Relaxed crystal structures

CuTaS3 (Pnma), relaxed in PBE:
{"group": "Pnma", "cell": {"a": 9.63, "b": 3.518, "c": 11.969}, "sites": [["Cu", "4c", 0.2305, 0.25, 0.2154], ["Ta", "4c", 0.393, 0.25, 0.8689], ["S", "4c", 0.2768, 0.25, 0.4031], ["S", "4c", 0.4203, 0.25, 0.0982], ["S", "4c", 0.4153, 0.25, 0.6778]]}

LiCu3TiS4 (P-43m), relaxed in PBE:
{"group": "P-43m", "cell": {"a": 5.514}, "sites": [["Ti", "1a", 0, 0, 0], ["Li", "1b", 0.5, 0.5, 0.5], ["Cu", "3d", 0.5, 0, 0], ["S", "4e", 0.2394, 0.2394, 0.2394]]}

KY2CuS4 (Cmcm), relaxed in PBE:
{"group": "Cmcm", "cell": {"a": 3.962, "b": 13.532, "c": 13.745}, "sites": [["K", "4c", 0, 0.1092, 0.25], ["Y", "8f", 0, 0.3657, 0.0631], ["Cu", "4c", 0, 0.8372, 0.25], ["S", "8f", 0, 0.7376, 0.1108], ["S", "4c", 0, 0.4306, 0.25], ["S", "4a", 0, 0, 0]]}

K2Cu2TiS4 (P42/mcm), relaxed in PBE:
{"group": "P4_2/mcm", "cell": {"a": 5.584, "c": 12.995}, "sites": [["Ti", "2b", 0, 0, 0.25], ["Cu", "4e", 0, 0.5, 0.25], ["K", "4j", 0.2571, 0.2571, 0.5], ["S", "8o", 0.2388, 0.2388, 0.1506]]}

CsCuWS4 (I-4), relaxed in PBE:
{"group": "I-4", "cell": {"a": 8.645, "c": 5.482}, "sites": [["W", "2a", 0, 0, 0], ["Cu", "2b", 0, 0, 0.5], ["Cs", "2c", 0, 0.5, 0.25], ["S", "8g", 0.1824, 0.1038, 0.2354]]}
